Relaxed structures: Fm-3m Ag(100) on P21/c CaTiSiO5(100)

15 cells of Ag(100) on 2 of CaTiSiO5(100), with [011] along [010]; the film is strained by +0.5% and −2.8% in the plane and +1.6% along its normal. The learned potential PET-MAD placed the film on the substrate, for up to three pairs of terminations. DFT then relaxed up to 6 Å on each side of the interface, with the rest of the substrate held and the rest of the film rigid, and the same atoms of each slab alone.

The interface (Ag90Ca32O160Si32Ti32), relaxed in r2SCAN+rVV10:
346
Lattice="0 8.7017 0 -14.0239 0 0 0 0 50.4" pbc="T T F"
O -8.121 5.907 7.528
O -1.109 5.907 7.528
O -11.621 7.143 7.525
O -4.609 7.143 7.525
O -9.455 0.252 7.967
O -2.443 0.252 7.967
O -12.963 4.1 7.968
O -5.951 4.1 7.968
O -7.154 1.618 8.072
O -0.142 1.618 8.072
O -10.66 2.733 8.072
O -3.648 2.733 8.072
Ca -10.519 5.179 8.243
Ca -3.507 5.179 8.243
Ca -7.016 7.874 8.244
Ca -0.004 7.874 8.244
Si -7.292 4.934 8.478
Si -0.28 4.934 8.478
Si -10.796 8.118 8.477
Si -3.784 8.118 8.477
Ti -9.004 1.986 8.584
Ti -1.991 1.986 8.584
Ti -12.51 2.365 8.584
Ti -5.498 2.365 8.584
O -11.878 0.518 9.077
O -4.866 0.518 9.077
O -8.373 3.833 9.081
O -1.361 3.833 9.081
O -13.663 5.928 9.635
O -6.651 5.928 9.635
O -10.155 7.129 9.637
O -3.143 7.129 9.637
O -9.195 1.597 10.379
O -2.183 1.597 10.379
O -12.7 2.753 10.379
O -5.688 2.753 10.379
O -10.844 4.66 10.802
O -3.832 4.66 10.802
O -7.339 8.393 10.802
O -0.327 8.393 10.802
Ti -13.804 6.543 11.425
Ti -10.298 6.509 11.426
Ti -6.792 6.543 11.425
Ti -3.286 6.509 11.426
Si -8.533 0.556 11.491
Si -1.521 0.556 11.491
Ca -12.044 0.671 11.478
Ca -5.032 0.671 11.478
Ca -8.54 3.678 11.478
Ca -1.528 3.678 11.478
Si -12.038 3.796 11.491
Si -5.027 3.796 11.491
O -8.57 5.911 11.508
O -1.558 5.911 11.508
O -12.076 7.141 11.506
O -5.064 7.141 11.506
O -13.26 4.679 12.089
O -6.248 4.679 12.089
O -9.754 8.374 12.091
O -2.742 8.374 12.091
O -7.915 1.603 12.572
O -0.903 1.603 12.572
O -11.421 2.748 12.572
O -4.409 2.748 12.572
O -10.535 5.954 13.348
O -3.523 5.954 13.348
O -7.029 7.099 13.348
O -0.017 7.099 13.348
O -12.189 0.334 13.838
O -5.177 0.334 13.838
O -8.683 4.017 13.838
O -1.671 4.017 13.838
O -9.884 1.556 14.464
O -2.873 1.556 14.464
Ti -11.643 2.18 14.46
Ti -8.137 2.171 14.46
Ti -4.631 2.18 14.46
Ti -1.125 2.171 14.46
O -13.39 2.795 14.464
O -6.378 2.795 14.464
Si -9.881 4.946 14.456
Si -2.869 4.946 14.456
Ca -13.403 5.055 14.461
Ca -6.391 5.055 14.461
Ca -9.897 7.998 14.461
Ca -2.885 7.998 14.461
Si -13.387 8.107 14.456
Si -6.375 8.107 14.456
O -7.575 0.331 15.076
O -0.563 0.331 15.076
O -11.081 4.02 15.076
O -4.069 4.02 15.076
O -9.221 5.953 15.562
O -2.209 5.953 15.562
O -12.727 7.1 15.562
O -5.715 7.1 15.562
O -11.85 1.602 16.352
O -4.838 1.602 16.352
O -8.344 2.749 16.352
O -1.331 2.749 16.352
O -13.495 4.681 16.838
O -6.483 4.681 16.838
O -9.989 8.371 16.838
O -2.978 8.371 16.838
Si -11.189 0.595 17.458
Si -4.177 0.595 17.458
Ca -7.667 0.704 17.453
Ca -0.655 0.704 17.453
Ca -11.173 3.647 17.453
Ca -4.162 3.647 17.453
Si -7.683 3.756 17.458
Si -0.671 3.756 17.458
O -11.186 5.907 17.45
O -4.174 5.907 17.45
Ti -12.934 6.522 17.454
Ti -9.428 6.531 17.454
Ti -5.922 6.522 17.454
Ti -2.416 6.531 17.454
O -7.68 7.146 17.45
O -0.668 7.146 17.45
O -8.882 4.685 18.076
O -1.87 4.685 18.076
O -12.388 8.368 18.076
O -5.376 8.368 18.076
O -10.536 1.603 18.566
O -3.523 1.603 18.566
O -7.029 2.748 18.566
O -0.018 2.748 18.566
O -13.156 5.954 19.342
O -6.144 5.954 19.342
O -9.65 7.099 19.342
O -2.638 7.099 19.342
O -7.798 0.334 19.832
O -0.785 0.334 19.832
O -11.303 4.017 19.832
O -4.292 4.017 19.832
Si -12.502 4.946 20.45
Si -5.49 4.946 20.45
Si -8.996 8.107 20.45
Si -1.984 8.107 20.45
O -12.505 1.556 20.458
O -5.493 1.556 20.458
Ti -10.757 2.171 20.454
Ti -7.251 2.18 20.454
Ti -3.745 2.171 20.454
Ti -0.239 2.18 20.454
O -8.999 2.795 20.458
O -1.987 2.795 20.458
Ca -9.012 5.055 20.455
Ca -2 5.055 20.455
Ca -12.518 7.998 20.455
Ca -5.506 7.998 20.455
O -10.196 0.331 21.07
O -3.184 0.331 21.07
O -13.702 4.02 21.07
O -6.69 4.02 21.07
O -11.842 5.953 21.556
O -4.83 5.953 21.556
O -8.336 7.1 21.556
O -1.324 7.1 21.556
O -7.458 1.602 22.346
O -0.446 1.602 22.346
O -10.964 2.749 22.346
O -3.952 2.749 22.346
O -9.104 4.681 22.832
O -2.092 4.681 22.832
O -12.61 8.371 22.832
O -5.598 8.371 22.832
Ca -10.288 0.704 23.447
Ca -3.276 0.704 23.447
Ca -13.794 3.647 23.447
Ca -6.782 3.647 23.447
O -13.807 5.907 23.444
O -6.795 5.907 23.444
Ti -12.049 6.531 23.448
Ti -8.543 6.522 23.448
Ti -5.037 6.531 23.448
Ti -1.531 6.522 23.448
O -10.301 7.146 23.444
O -3.289 7.146 23.444
Si -13.81 0.595 23.452
Si -6.798 0.595 23.452
Si -10.304 3.756 23.452
Si -3.292 3.756 23.452
O -11.503 4.685 24.07
O -4.491 4.685 24.07
O -7.997 8.368 24.07
O -0.985 8.368 24.07
O -13.156 1.603 24.56
O -6.144 1.603 24.56
O -9.65 2.748 24.56
O -2.638 2.748 24.56
O -8.787 5.949 25.361
O -1.764 5.971 25.359
O -12.289 7.091 25.356
O -5.276 7.093 25.36
O -10.435 0.325 25.805
O -3.414 0.317 25.838
O -13.932 4.045 25.843
O -6.926 4.02 25.814
O -8.109 1.544 26.425
O -1.091 1.559 26.404
O -11.615 2.802 26.424
O -4.599 2.792 26.415
Si -8.138 4.91 26.435
Si -1.129 4.939 26.446
Ca -11.585 5.041 26.417
Ca -4.623 5.03 26.443
Ca -8.1 8.005 26.427
Ca -1.109 8.03 26.449
Si -11.644 8.134 26.426
Si -4.633 8.126 26.443
Ti -13.378 2.187 26.462
Ti -9.87 2.168 26.457
Ti -6.362 2.168 26.463
Ti -2.855 2.18 26.469
O -12.829 0.32 27.109
O -5.824 0.313 27.115
O -9.325 4.023 27.116
O -2.319 4.042 27.109
O -10.977 7.112 27.546
O -7.47 5.935 27.552
O -0.509 5.975 27.581
O -3.992 7.09 27.567
O -10.073 1.552 28.261
O -3 1.592 28.284
O -13.571 2.758 28.294
O -6.531 2.779 28.261
O -11.779 4.817 28.8
O -8.272 8.223 28.816
O -4.739 4.778 28.875
O -1.213 8.307 28.918
Si -9.391 0.58 29.395
Si -5.888 3.734 29.433
Si -12.889 3.759 29.404
Ti -7.674 6.335 29.374
Ti -0.659 6.398 29.407
Ti -11.17 6.675 29.36
Ti -4.175 6.691 29.392
Si -2.385 0.63 29.468
Ca -12.997 0.745 29.539
Ca -2.571 3.629 29.546
Ca -6.183 0.751 29.573
Ca -9.672 3.569 29.584
O -9.48 5.937 29.772
O -2.468 5.985 29.792
O -12.963 7.09 29.765
O -5.986 7.083 29.799
O -7.188 4.602 29.966
O -0.161 4.614 29.978
O -10.693 8.437 29.966
O -3.687 8.442 29.966
O -8.594 1.605 30.34
O -12.051 2.753 30.34
O -5.192 2.689 30.433
O -1.754 1.682 30.509
Ag -0.349 5.014 32.54
Ag -0.339 7.88 32.545
Ag -5.951 2.131 32.602
Ag -0.349 2.064 32.558
Ag -11.579 2.17 32.576
Ag -8.763 2.154 32.593
Ag -3.152 2.172 32.579
Ag -11.542 5.094 32.569
Ag -8.764 5.06 32.598
Ag -5.952 5.072 32.582
Ag -3.165 5.08 32.566
Ag -8.733 7.913 32.585
Ag -5.967 7.92 32.584
Ag -3.161 7.932 32.554
Ag -11.556 7.957 32.57
Ag -12.971 0.687 34.582
Ag -10.166 0.705 34.594
Ag -7.347 0.698 34.601
Ag -4.545 0.692 34.593
Ag -1.754 0.668 34.596
Ag -12.983 3.589 34.584
Ag -10.163 3.591 34.594
Ag -7.354 3.592 34.602
Ag -4.542 3.601 34.601
Ag -1.745 3.587 34.58
Ag -12.965 6.476 34.597
Ag -10.166 6.515 34.618
Ag -7.358 6.487 34.627
Ag -4.548 6.499 34.612
Ag -1.738 6.488 34.59
Ag -11.568 2.146 36.667
Ag -8.758 2.143 36.673
Ag -5.95 2.143 36.67
Ag -3.148 2.143 36.666
Ag -0.348 2.134 36.663
Ag -11.563 5.037 36.664
Ag -8.764 5.044 36.672
Ag -5.95 5.042 36.67
Ag -3.142 5.044 36.669
Ag -0.348 5.04 36.665
Ag -11.57 7.946 36.667
Ag -5.952 7.944 36.674
Ag -3.148 7.937 36.669
Ag -0.339 7.939 36.664
Ag -8.758 7.952 36.667
Ag -12.966 0.692 38.72
Ag -10.161 0.692 38.72
Ag -7.356 0.692 38.72
Ag -4.551 0.692 38.72
Ag -1.746 0.692 38.72
Ag -12.966 3.592 38.72
Ag -10.161 3.592 38.72
Ag -7.356 3.592 38.72
Ag -4.551 3.592 38.72
Ag -1.746 3.592 38.72
Ag -12.966 6.493 38.72
Ag -10.161 6.493 38.72
Ag -7.356 6.493 38.72
Ag -4.551 6.493 38.72
Ag -1.746 6.493 38.72
Ag -11.569 2.14 40.8
Ag -8.764 2.14 40.8
Ag -5.96 2.14 40.8
Ag -3.155 2.14 40.8
Ag -0.35 2.14 40.8
Ag -11.569 5.04 40.8
Ag -8.764 5.04 40.8
Ag -5.96 5.04 40.8
Ag -3.155 5.04 40.8
Ag -0.35 5.04 40.8
Ag -11.569 7.941 40.8
Ag -8.764 7.941 40.8
Ag -5.96 7.941 40.8
Ag -3.155 7.941 40.8
Ag -0.35 7.941 40.8
Ag -12.972 0.691 42.843
Ag -10.168 0.691 42.843
Ag -7.363 0.691 42.843
Ag -4.558 0.691 42.843
Ag -1.753 0.691 42.843
Ag -12.972 3.591 42.843
Ag -10.168 3.591 42.843
Ag -7.363 3.591 42.843
Ag -4.558 3.591 42.843
Ag -1.753 3.591 42.843
Ag -12.972 6.492 42.843
Ag -10.168 6.492 42.843
Ag -7.363 6.492 42.843
Ag -4.558 6.492 42.843
Ag -1.753 6.492 42.843

The strained slab of Fm-3m Ag(100) alone (Ag90), relaxed in r2SCAN+rVV10:
90
Lattice="0 8.7017 0 -14.0239 0 0 0 0 24" pbc="T T F"
Ag -11.563 2.142 6.893
Ag -8.758 2.142 6.893
Ag -5.953 2.142 6.893
Ag -3.149 2.142 6.893
Ag -0.344 2.142 6.893
Ag -11.563 5.043 6.893
Ag -8.758 5.043 6.893
Ag -5.953 5.043 6.893
Ag -3.149 5.043 6.893
Ag -0.344 5.043 6.893
Ag -11.563 7.944 6.893
Ag -8.758 7.944 6.893
Ag -5.953 7.944 6.893
Ag -3.149 7.944 6.893
Ag -0.344 7.944 6.893
Ag -12.965 0.692 8.914
Ag -10.16 0.692 8.914
Ag -7.355 0.692 8.914
Ag -4.551 0.692 8.914
Ag -1.746 0.692 8.914
Ag -12.965 3.592 8.914
Ag -10.16 3.592 8.914
Ag -7.355 3.592 8.914
Ag -4.551 3.592 8.914
Ag -1.746 3.592 8.914
Ag -12.965 6.493 8.914
Ag -10.16 6.493 8.914
Ag -7.355 6.493 8.914
Ag -4.551 6.493 8.914
Ag -1.746 6.493 8.914
Ag -11.562 2.142 10.984
Ag -8.757 2.142 10.984
Ag -5.952 2.142 10.984
Ag -3.147 2.142 10.984
Ag -0.343 2.142 10.984
Ag -11.562 5.042 10.984
Ag -8.757 5.042 10.984
Ag -5.952 5.042 10.984
Ag -3.147 5.042 10.984
Ag -0.343 5.042 10.984
Ag -11.562 7.943 10.984
Ag -8.757 7.943 10.984
Ag -5.952 7.943 10.984
Ag -3.147 7.943 10.984
Ag -0.343 7.943 10.984
Ag -12.963 0.691 13.038
Ag -10.159 0.691 13.038
Ag -7.354 0.691 13.038
Ag -4.549 0.691 13.038
Ag -1.744 0.691 13.038
Ag -12.963 3.592 13.038
Ag -10.159 3.592 13.038
Ag -7.354 3.592 13.038
Ag -4.549 3.592 13.038
Ag -1.744 3.592 13.038
Ag -12.963 6.492 13.038
Ag -10.159 6.492 13.038
Ag -7.354 6.492 13.038
Ag -4.549 6.492 13.038
Ag -1.744 6.492 13.038
Ag -11.567 2.139 15.119
Ag -8.762 2.139 15.119
Ag -5.957 2.139 15.119
Ag -3.152 2.139 15.119
Ag -0.348 2.139 15.119
Ag -11.567 5.04 15.119
Ag -8.762 5.04 15.119
Ag -5.957 5.04 15.119
Ag -3.152 5.04 15.119
Ag -0.348 5.04 15.119
Ag -11.567 7.94 15.119
Ag -8.762 7.94 15.119
Ag -5.957 7.94 15.119
Ag -3.152 7.94 15.119
Ag -0.348 7.94 15.119
Ag -12.97 0.691 17.162
Ag -10.165 0.691 17.162
Ag -7.361 0.691 17.162
Ag -4.556 0.691 17.162
Ag -1.751 0.691 17.162
Ag -12.97 3.591 17.162
Ag -10.165 3.591 17.162
Ag -7.361 3.591 17.162
Ag -4.556 3.591 17.162
Ag -1.751 3.591 17.162
Ag -12.97 6.492 17.162
Ag -10.165 6.492 17.162
Ag -7.361 6.492 17.162
Ag -4.556 6.492 17.162
Ag -1.751 6.492 17.162

The interface (Ag90Ca32O160Si32Ti32), relaxed in r2SCAN+rVV10:
346
Lattice="0 8.7017 0 -14.0239 0 0 0 0 50.4" pbc="T T F"
O -13.825 1.559 7.528
O -6.814 1.559 7.528
O -10.316 2.79 7.528
O -3.304 2.79 7.528
O -8.151 4.604 7.964
O -1.139 4.604 7.964
O -11.658 8.45 7.966
O -4.646 8.45 7.966
O -12.858 5.968 8.068
O -5.847 5.968 8.068
O -9.352 7.085 8.068
O -2.34 7.085 8.068
Ca -9.203 0.829 8.242
Ca -2.191 0.829 8.242
Ca -12.71 3.523 8.243
Ca -5.699 3.523 8.243
Si -12.997 0.584 8.478
Si -5.985 0.584 8.478
Si -9.489 3.767 8.477
Si -2.477 3.767 8.477
Ti -7.694 6.336 8.58
Ti -0.682 6.336 8.58
Ti -11.2 6.716 8.58
Ti -4.189 6.716 8.58
O -10.574 4.867 9.076
O -3.562 4.867 9.076
O -7.069 8.186 9.08
O -0.057 8.186 9.08
O -12.356 1.575 9.636
O -5.344 1.575 9.636
O -8.848 2.78 9.638
O -1.837 2.78 9.638
O -7.887 5.946 10.374
O -0.875 5.946 10.374
O -11.392 7.106 10.374
O -4.38 7.106 10.374
O -9.537 0.313 10.799
O -2.525 0.313 10.799
O -13.043 4.038 10.798
O -6.031 4.038 10.798
Ti -12.503 2.189 11.426
Ti -8.997 2.162 11.426
Ti -5.491 2.189 11.426
Ti -1.985 2.162 11.426
O -7.263 1.561 11.512
O -0.251 1.561 11.512
O -10.769 2.789 11.509
O -3.757 2.789 11.509
Si -7.223 4.906 11.485
Si -0.211 4.906 11.485
Ca -10.742 5.022 11.478
Ca -3.73 5.022 11.478
Ca -7.238 8.029 11.477
Ca -0.226 8.029 11.477
Si -10.729 8.146 11.486
Si -3.717 8.146 11.486
O -11.95 0.327 12.086
O -4.938 0.327 12.086
O -8.444 4.024 12.088
O -1.432 4.024 12.088
O -13.612 5.953 12.563
O -6.6 5.953 12.563
O -10.106 7.1 12.563
O -3.094 7.1 12.563
O -9.229 1.602 13.353
O -2.217 1.602 13.353
O -12.735 2.749 13.353
O -5.723 2.749 13.353
O -10.875 4.681 13.839
O -3.863 4.681 13.839
O -7.369 8.371 13.839
O -0.357 8.371 13.839
Si -8.569 0.595 14.459
Si -1.557 0.595 14.459
Ca -12.059 0.704 14.454
Ca -5.047 0.704 14.454
Ca -8.553 3.647 14.454
Ca -1.541 3.647 14.454
Si -12.074 3.756 14.459
Si -5.063 3.756 14.459
O -8.565 5.907 14.451
O -1.553 5.907 14.451
Ti -13.819 6.531 14.455
Ti -10.313 6.522 14.455
Ti -6.807 6.531 14.455
Ti -3.301 6.522 14.455
O -12.071 7.146 14.451
O -5.059 7.146 14.451
O -13.273 4.685 15.077
O -6.261 4.685 15.077
O -9.767 8.368 15.077
O -2.755 8.368 15.077
O -7.915 1.603 15.567
O -0.903 1.603 15.567
O -11.421 2.748 15.567
O -4.409 2.748 15.567
O -10.535 5.954 16.343
O -3.523 5.954 16.343
O -7.029 7.099 16.343
O -0.017 7.099 16.343
O -12.189 0.334 16.833
O -5.177 0.334 16.833
O -8.683 4.017 16.833
O -1.671 4.017 16.833
O -9.884 1.556 17.459
O -2.873 1.556 17.459
Ti -11.643 2.18 17.456
Ti -8.137 2.171 17.456
Ti -4.631 2.18 17.456
Ti -1.125 2.171 17.456
O -13.39 2.795 17.459
O -6.378 2.795 17.459
Si -9.881 4.946 17.451
Si -2.869 4.946 17.451
Ca -13.403 5.055 17.456
Ca -6.391 5.055 17.456
Ca -9.897 7.998 17.456
Ca -2.885 7.998 17.456
Si -13.387 8.107 17.451
Si -6.375 8.107 17.451
O -7.575 0.331 18.071
O -0.563 0.331 18.071
O -11.081 4.02 18.071
O -4.069 4.02 18.071
O -9.221 5.953 18.557
O -2.209 5.953 18.557
O -12.727 7.1 18.557
O -5.715 7.1 18.557
O -11.85 1.602 19.347
O -4.838 1.602 19.347
O -8.344 2.749 19.347
O -1.331 2.749 19.347
O -13.495 4.681 19.833
O -6.483 4.681 19.833
O -9.989 8.371 19.833
O -2.978 8.371 19.833
Ca -7.667 0.704 20.448
Ca -0.655 0.704 20.448
Ca -11.173 3.647 20.448
Ca -4.162 3.647 20.448
O -11.186 5.907 20.445
O -4.174 5.907 20.445
Ti -12.934 6.522 20.449
Ti -9.428 6.531 20.449
Ti -5.922 6.522 20.449
Ti -2.416 6.531 20.449
O -7.68 7.146 20.445
O -0.668 7.146 20.445
Si -11.189 0.595 20.453
Si -4.177 0.595 20.453
Si -7.683 3.756 20.453
Si -0.671 3.756 20.453
O -8.882 4.685 21.071
O -1.87 4.685 21.071
O -12.388 8.368 21.071
O -5.376 8.368 21.071
O -10.536 1.603 21.561
O -3.523 1.603 21.561
O -7.029 2.748 21.561
O -0.018 2.748 21.561
O -13.156 5.954 22.337
O -6.144 5.954 22.337
O -9.65 7.099 22.337
O -2.638 7.099 22.337
O -7.798 0.334 22.827
O -0.785 0.334 22.827
O -11.303 4.017 22.827
O -4.292 4.017 22.827
Ti -10.757 2.171 23.45
Ti -7.251 2.18 23.45
Ti -3.745 2.171 23.45
Ti -0.239 2.18 23.45
Si -12.502 4.946 23.445
Si -5.49 4.946 23.445
Si -8.996 8.107 23.445
Si -1.984 8.107 23.445
O -12.505 1.556 23.453
O -5.493 1.556 23.453
O -8.999 2.795 23.453
O -1.987 2.795 23.453
Ca -9.012 5.055 23.45
Ca -2 5.055 23.45
Ca -12.518 7.998 23.45
Ca -5.506 7.998 23.45
O -10.196 0.331 24.065
O -3.184 0.331 24.065
O -13.702 4.02 24.065
O -6.69 4.02 24.065
O -11.842 5.953 24.551
O -4.83 5.953 24.551
O -8.336 7.1 24.551
O -1.324 7.1 24.551
O -7.477 1.61 25.362
O -0.466 1.611 25.358
O -3.964 2.732 25.362
O -10.987 2.753 25.363
O -9.123 4.682 25.813
O -2.105 4.657 25.843
O -12.632 8.378 25.804
O -5.611 8.386 25.837
Si -13.841 0.569 26.426
Si -6.83 0.577 26.443
Ca -10.291 0.698 26.423
Ca -3.301 0.673 26.446
Ca -13.778 3.662 26.413
Ca -6.816 3.673 26.439
Si -10.334 3.792 26.435
Si -3.326 3.763 26.446
O -13.809 5.901 26.415
O -6.792 5.911 26.408
O -3.285 7.143 26.395
O -10.303 7.158 26.416
Ti -12.063 6.535 26.452
Ti -8.556 6.534 26.458
Ti -5.048 6.523 26.464
Ti -1.547 6.516 26.458
O -11.52 4.682 27.115
O -4.515 4.662 27.108
O -8.019 8.388 27.114
O -1.001 8.382 27.108
O -13.173 1.592 27.545
O -6.187 1.613 27.565
O -2.704 2.728 27.58
O -9.665 2.767 27.551
O -8.725 5.925 28.256
O -1.738 5.947 28.289
O -5.192 7.112 28.279
O -12.267 7.151 28.255
O -10.467 0.481 28.811
O -13.973 3.887 28.797
O -3.407 0.398 28.914
O -6.936 3.925 28.871
Ti -13.365 2.03 29.358
Ti -6.37 2.013 29.389
Ti -2.855 2.308 29.407
Ti -9.87 2.369 29.373
Si -1.059 4.946 29.402
Si -8.084 4.97 29.429
Si -11.586 8.124 29.389
Ca -4.77 5.077 29.546
Ca -1.168 7.96 29.537
Si -4.579 8.075 29.463
Ca -11.866 5.135 29.582
Ca -8.378 7.953 29.57
O -8.18 1.621 29.798
O -1.134 1.615 29.765
O -4.663 2.72 29.79
O -11.676 2.766 29.769
O -12.887 0.266 29.96
O -5.881 0.262 29.961
O -9.385 4.104 29.962
O -2.356 4.092 29.974
O -0.221 5.952 30.339
O -10.787 7.098 30.333
O -7.386 6.014 30.428
O -3.948 7.024 30.505
Ag -2.515 0.854 32.542
Ag -2.525 3.721 32.538
Ag -13.731 0.78 32.566
Ag -10.909 0.826 32.581
Ag -8.142 0.817 32.576
Ag -5.335 0.804 32.551
Ag -13.717 3.644 32.565
Ag -10.938 3.679 32.598
Ag -8.126 3.665 32.582
Ag -5.341 3.656 32.568
Ag -13.756 6.567 32.571
Ag -10.94 6.585 32.591
Ag -8.127 6.605 32.599
Ag -5.328 6.564 32.577
Ag -2.525 6.672 32.555
Ag -12.341 2.223 34.615
Ag -6.723 2.236 34.61
Ag -3.913 2.248 34.588
Ag -9.533 2.25 34.624
Ag -1.116 2.261 34.593
Ag -12.339 5.147 34.592
Ag -9.53 5.147 34.602
Ag -6.717 5.137 34.6
Ag -3.92 5.15 34.578
Ag -1.134 5.148 34.581
Ag -12.342 8.033 34.59
Ag -9.523 8.041 34.596
Ag -6.721 8.046 34.589
Ag -1.122 8.05 34.578
Ag -3.929 8.069 34.594
Ag -13.745 0.792 36.663
Ag -10.933 0.787 36.664
Ag -8.128 0.793 36.671
Ag -5.323 0.801 36.667
Ag -2.514 0.799 36.661
Ag -13.738 3.701 36.661
Ag -10.939 3.694 36.669
Ag -8.126 3.696 36.667
Ag -5.317 3.693 36.666
Ag -2.523 3.698 36.663
Ag -13.743 6.592 36.664
Ag -10.933 6.596 36.669
Ag -8.125 6.596 36.668
Ag -5.323 6.595 36.663
Ag -2.523 6.604 36.66
Ag -12.336 2.246 38.717
Ag -9.531 2.246 38.717
Ag -6.726 2.246 38.717
Ag -3.922 2.246 38.717
Ag -1.117 2.246 38.717
Ag -12.336 5.146 38.717
Ag -9.531 5.146 38.717
Ag -6.726 5.146 38.717
Ag -3.922 5.146 38.717
Ag -1.117 5.146 38.717
Ag -12.336 8.047 38.717
Ag -9.531 8.047 38.717
Ag -6.726 8.047 38.717
Ag -3.922 8.047 38.717
Ag -1.117 8.047 38.717
Ag -13.744 0.793 40.798
Ag -10.939 0.793 40.798
Ag -8.135 0.793 40.798
Ag -5.33 0.793 40.798
Ag -2.525 0.793 40.798
Ag -13.744 3.694 40.798
Ag -10.939 3.694 40.798
Ag -8.135 3.694 40.798
Ag -5.33 3.694 40.798
Ag -2.525 3.694 40.798
Ag -13.744 6.594 40.798
Ag -10.939 6.594 40.798
Ag -8.135 6.594 40.798
Ag -5.33 6.594 40.798
Ag -2.525 6.594 40.798
Ag -12.343 2.245 42.84
Ag -9.538 2.245 42.84
Ag -6.733 2.245 42.84
Ag -3.928 2.245 42.84
Ag -1.123 2.245 42.84
Ag -12.343 5.146 42.84
Ag -9.538 5.146 42.84
Ag -6.733 5.146 42.84
Ag -3.928 5.146 42.84
Ag -1.123 5.146 42.84
Ag -12.343 8.046 42.84
Ag -9.538 8.046 42.84
Ag -6.733 8.046 42.84
Ag -3.928 8.046 42.84
Ag -1.123 8.046 42.84
